Relaxed structures: Pnma Ca2SiO4(100) on Fm-3m RbBr(100)

3 cells of Ca2SiO4(100) on 4 of RbBr(100), with [001] along [011]; the film is strained by −4.2% and −4.4% in the plane and +4.7% along its normal. The learned potential PET-MAD placed the film on the substrate, for up to three pairs of terminations. DFT then relaxed up to 6 Å on each side of the interface, with the rest of the substrate held and the rest of the film rigid, and the same atoms of each slab alone.

The interface (24 Br, 48 Ca, 96 O, 24 Rb and 24 Si atoms), relaxed in r2SCAN+rVV10:
216
Lattice="4.8483 0 0 0 19.3932 0 0 0 56" pbc="T T F"
Br 4.847 -0.001 7.064
Rb 2.424 2.425 7.064
Br 4.847 4.847 7.064
Rb 2.424 7.273 7.064
Br 4.847 9.696 7.064
Rb 2.424 12.121 7.064
Br 4.847 14.544 7.064
Rb 2.424 16.969 7.064
Rb 0.011 0.009 10.478
Br 2.419 2.424 10.486
Rb 0.011 4.857 10.478
Br 2.419 7.273 10.486
Rb 0.011 9.705 10.478
Br 2.419 12.121 10.486
Rb 0.011 14.554 10.478
Br 2.419 16.969 10.486
Br 0 0 13.918
Rb 2.424 2.424 13.918
Br 0 4.848 13.918
Rb 2.424 7.272 13.918
Br 0 9.697 13.918
Rb 2.424 12.121 13.918
Br 0 14.545 13.918
Rb 2.424 16.969 13.918
Rb 0 0 17.346
Br 2.424 2.424 17.346
Rb 0 4.848 17.346
Br 2.424 7.272 17.346
Rb 0 9.697 17.346
Br 2.424 12.121 17.346
Rb 0 14.545 17.346
Br 2.424 16.969 17.346
Br 4.844 9.686 20.582
Rb 2.409 7.204 20.656
Rb 2.428 12.159 20.723
Rb 2.421 2.392 20.777
Br 4.836 4.854 20.85
Br 0.017 14.499 20.884
Br 0.011 19.38 20.964
Rb 2.458 16.931 21.081
Rb 4.735 9.342 23.73
Br 2.341 7.349 24.027
Br 2.371 2.899 24.13
Br 2.267 11.442 24.112
Rb 4.766 5.3 24.433
Br 4.011 16.645 24.748
Rb 4.5 0.5 25.209
Rb 4.524 13.43 25.264
Ca 1.862 16.563 26.683
Ca 2.011 10.058 26.767
Ca 1.998 3.606 26.853
O 0.951 5.481 27.202
O 0.955 8.227 27.239
O 1.016 18.498 27.236
O 0.957 1.778 27.335
O 0.988 11.916 27.309
O 1.045 14.613 27.261
Si 1.589 6.848 27.877
O 3.192 6.826 27.935
Si 1.633 0.424 27.978
O 3.237 0.453 27.961
Si 1.651 13.267 27.975
O 3.255 13.254 27.965
O 2.895 10.081 28.745
O 2.87 16.543 28.683
O 2.91 3.601 28.79
Ca 4.365 5.275 29.114
Ca 4.365 8.414 29.09
Ca 4.386 14.896 29.085
Ca 4.377 18.183 29.064
Ca 4.391 1.963 29.215
Ca 4.404 11.706 29.17
O 1.069 0.364 29.539
O 1.045 6.836 29.465
O 1.074 13.31 29.532
Si 2.301 16.543 30.244
O 0.692 3.636 30.3
Si 2.296 3.627 30.327
O 0.694 10.047 30.292
Si 2.299 10.061 30.294
O 0.692 16.547 30.251
O 2.976 4.929 31.028
O 2.981 8.761 31.001
O 2.962 11.366 31.02
O 2.978 15.243 30.969
O 2.984 17.842 30.966
O 2.951 2.319 31.053
Ca 1.967 0.36 31.692
Ca 1.938 6.851 31.663
Ca 1.97 13.316 31.684
Ca 4.4 3.612 32.393
Ca 4.4 10.076 32.393
Ca 4.4 16.541 32.393
O 0.548 1.673 33.087
O 0.548 5.551 33.089
O 0.548 8.137 33.087
O 0.548 12.015 33.089
O 0.548 14.602 33.087
O 0.548 18.479 33.089
O 3.112 0.381 33.794
Si 4.719 0.38 33.824
O 3.112 6.845 33.794
Si 4.719 6.845 33.824
O 3.112 13.31 33.794
Si 4.719 13.309 33.824
O 3.493 3.612 34.546
O 3.493 10.076 34.546
O 3.493 16.54 34.546
Ca 1.962 1.996 34.963
Ca 1.964 5.229 34.962
Ca 1.962 8.461 34.963
Ca 1.964 11.693 34.962
Ca 1.962 14.925 34.963
Ca 1.964 18.157 34.962
O 0.435 0.38 35.379
O 0.435 6.845 35.379
O 0.435 13.309 35.379
O 0.815 3.613 36.131
Si 4.056 3.612 36.101
O 0.815 10.077 36.131
Si 4.056 10.077 36.101
O 0.815 16.541 36.131
Si 4.056 16.541 36.101
O 3.379 2.319 36.837
O 3.378 4.905 36.837
O 3.379 8.783 36.837
O 3.378 11.369 36.837
O 3.379 15.248 36.837
O 3.378 17.834 36.837
Ca 4.374 0.38 37.531
Ca 4.374 6.845 37.531
Ca 4.374 13.309 37.531
Ca 1.95 3.612 38.241
Ca 1.95 10.076 38.241
Ca 1.95 16.541 38.241
O 0.953 1.673 38.937
O 0.956 5.551 38.936
O 0.953 8.138 38.937
O 0.956 12.015 38.936
O 0.953 14.602 38.937
O 0.956 18.48 38.936
O 3.239 0.381 39.642
O 3.239 6.845 39.642
O 3.239 13.31 39.642
Si 1.632 0.38 39.673
Si 1.632 6.845 39.673
Si 1.632 13.309 39.673
O 2.858 3.612 40.395
O 2.858 10.076 40.395
O 2.858 16.541 40.395
Ca 4.388 1.996 40.813
Ca 4.388 5.228 40.809
Ca 4.388 8.46 40.813
Ca 4.388 11.692 40.809
Ca 4.388 14.925 40.813
Ca 4.388 18.156 40.809
O 1.068 0.379 41.227
O 1.068 6.843 41.227
O 1.068 13.308 41.227
Si 2.295 3.612 41.95
Si 2.295 10.077 41.95
Si 2.295 16.541 41.95
O 0.688 3.612 41.98
O 0.688 10.076 41.98
O 0.688 16.541 41.98
O 2.973 2.318 42.685
O 2.972 4.905 42.686
O 2.973 8.783 42.685
O 2.972 11.37 42.686
O 2.973 15.247 42.685
O 2.972 17.834 42.686
Ca 1.976 0.38 43.38
Ca 1.976 6.844 43.38
Ca 1.976 13.309 43.38
Ca 4.37 3.612 44.105
Ca 4.37 10.077 44.105
Ca 4.37 16.541 44.105
O 0.546 1.682 44.752
O 0.545 5.542 44.753
O 0.546 8.147 44.752
O 0.545 12.006 44.753
O 0.546 14.611 44.752
O 0.545 18.471 44.753
O 3.119 0.381 45.485
Si 4.723 0.381 45.464
O 3.119 6.845 45.485
Si 4.723 6.845 45.464
O 3.119 13.309 45.485
Si 4.723 13.309 45.464
O 3.477 3.611 46.275
O 3.477 10.075 46.275
O 3.477 16.539 46.275
Ca 1.954 2.038 46.649
Ca 1.954 5.185 46.646
Ca 1.954 8.503 46.649
Ca 1.954 11.65 46.646
Ca 1.954 14.967 46.649
Ca 1.954 18.114 46.646
O 0.475 0.38 47.011
O 0.475 6.845 47.011
O 0.475 13.309 47.011
O 0.786 3.612 47.791
O 0.786 10.076 47.791
O 0.786 16.541 47.791
Si 4.034 3.613 47.855
Si 4.034 10.078 47.855
Si 4.034 16.542 47.855
O 3.417 2.237 48.518
O 3.417 4.99 48.515
O 3.417 8.702 48.518
O 3.417 11.455 48.515
O 3.417 15.166 48.518
O 3.417 17.919 48.515
Ca 4.428 0.382 48.941
Ca 4.428 6.847 48.941
Ca 4.428 13.311 48.941

The strained slab of Pnma Ca2SiO4(100) alone (48 Ca, 96 O and 24 Si atoms), relaxed in r2SCAN+rVV10:
168
Lattice="4.8483 0 0 0 19.3932 0 0 0 35.84" pbc="T T F"
Ca 1.984 3.611 6.87
Ca 1.984 10.075 6.869
Ca 1.985 16.54 6.87
O 0.995 1.753 7.286
O 0.994 5.469 7.286
O 0.994 8.217 7.287
O 0.994 11.933 7.286
O 0.995 14.682 7.287
O 0.995 18.398 7.286
Si 1.611 0.379 7.953
O 3.212 0.378 8.018
Si 1.611 6.843 7.953
O 3.212 6.843 8.018
Si 1.611 13.307 7.953
O 3.212 13.308 8.018
O 2.897 3.611 8.788
O 2.897 10.075 8.788
O 2.897 16.54 8.788
Ca 4.378 1.954 9.156
Ca 4.378 5.267 9.156
Ca 4.378 8.419 9.156
Ca 4.378 11.732 9.156
Ca 4.378 14.883 9.156
Ca 4.378 18.196 9.156
O 1.046 0.378 9.53
O 1.046 6.843 9.531
O 1.047 13.307 9.53
O 0.692 3.611 10.314
Si 2.296 3.611 10.338
O 0.692 10.075 10.314
Si 2.296 10.075 10.338
O 0.692 16.54 10.315
Si 2.296 16.54 10.338
O 2.97 2.308 11.048
O 2.97 4.913 11.048
O 2.97 8.772 11.048
O 2.97 11.378 11.048
O 2.97 15.237 11.048
O 2.97 17.842 11.048
Ca 1.95 0.379 11.706
Ca 1.95 6.843 11.706
Ca 1.95 13.307 11.706
Ca 4.4 3.611 12.426
Ca 4.4 10.075 12.426
Ca 4.4 16.539 12.426
O 0.548 1.672 13.12
O 0.547 5.549 13.122
O 0.548 8.136 13.12
O 0.547 12.014 13.122
O 0.548 14.601 13.12
O 0.547 18.478 13.122
O 3.111 0.38 13.827
O 3.111 6.844 13.827
O 3.111 13.308 13.827
Si 4.719 0.379 13.857
Si 4.719 6.843 13.857
Si 4.719 13.308 13.857
O 3.492 3.61 14.579
O 3.492 10.075 14.579
O 3.492 16.539 14.579
Ca 1.962 1.995 14.996
Ca 1.964 5.227 14.995
Ca 1.962 8.459 14.996
Ca 1.964 11.692 14.995
Ca 1.962 14.924 14.996
Ca 1.964 18.156 14.995
O 0.434 0.379 15.412
O 0.434 6.843 15.412
O 0.434 13.308 15.412
Si 4.055 3.611 16.134
Si 4.055 10.075 16.134
Si 4.055 16.54 16.134
O 0.814 3.611 16.164
O 0.814 10.076 16.164
O 0.814 16.54 16.164
O 3.378 2.317 16.87
O 3.378 4.904 16.87
O 3.378 8.782 16.87
O 3.378 11.368 16.87
O 3.378 15.246 16.87
O 3.378 17.832 16.87
Ca 4.374 0.379 17.564
Ca 4.374 6.843 17.564
Ca 4.374 13.308 17.564
Ca 1.949 3.61 18.274
Ca 1.949 10.075 18.274
Ca 1.949 16.539 18.274
O 0.953 1.672 18.97
O 0.955 5.55 18.969
O 0.953 8.136 18.97
O 0.955 12.014 18.969
O 0.953 14.601 18.97
O 0.955 18.478 18.969
Si 1.631 0.379 19.706
O 3.238 0.379 19.675
Si 1.631 6.843 19.706
O 3.238 6.844 19.675
Si 1.631 13.308 19.706
O 3.238 13.308 19.675
O 2.858 3.61 20.428
O 2.858 10.075 20.428
O 2.858 16.539 20.428
Ca 4.387 1.994 20.846
Ca 4.387 5.226 20.843
Ca 4.387 8.459 20.846
Ca 4.387 11.691 20.843
Ca 4.387 14.923 20.846
Ca 4.387 18.155 20.843
O 1.067 0.378 21.261
O 1.067 6.842 21.261
O 1.067 13.306 21.261
O 0.687 3.611 22.013
Si 2.294 3.611 21.983
O 0.687 10.075 22.013
Si 2.294 10.075 21.983
O 0.687 16.54 22.013
Si 2.294 16.54 21.983
O 2.972 2.317 22.718
O 2.971 4.904 22.72
O 2.972 8.781 22.718
O 2.971 11.368 22.72
O 2.972 15.246 22.718
O 2.971 17.833 22.72
Ca 1.976 0.379 23.413
Ca 1.976 6.843 23.413
Ca 1.976 13.307 23.413
Ca 4.369 3.611 24.138
Ca 4.369 10.075 24.138
Ca 4.369 16.54 24.138
O 0.545 1.681 24.785
O 0.545 5.541 24.787
O 0.545 8.145 24.785
O 0.545 12.005 24.787
O 0.545 14.61 24.785
O 0.545 18.469 24.787
O 3.118 0.379 25.519
Si 4.722 0.379 25.497
O 3.118 6.844 25.519
Si 4.722 6.843 25.497
O 3.118 13.308 25.519
Si 4.722 13.308 25.497
O 3.476 3.609 26.308
O 3.476 10.074 26.308
O 3.476 16.538 26.308
Ca 1.953 2.037 26.682
Ca 1.954 5.184 26.68
Ca 1.953 8.501 26.682
Ca 1.954 11.648 26.68
Ca 1.953 14.966 26.682
Ca 1.954 18.113 26.68
O 0.474 0.379 27.044
O 0.474 6.843 27.044
O 0.474 13.308 27.044
O 0.785 3.611 27.824
O 0.785 10.075 27.824
O 0.785 16.539 27.824
Si 4.034 3.612 27.888
Si 4.034 10.076 27.888
Si 4.034 16.541 27.888
O 3.416 4.989 28.548
O 3.416 11.453 28.548
O 3.416 17.918 28.548
O 3.416 2.236 28.552
O 3.416 8.7 28.552
O 3.416 15.165 28.552
Ca 4.427 0.381 28.974
Ca 4.427 6.845 28.974
Ca 4.427 13.31 28.974
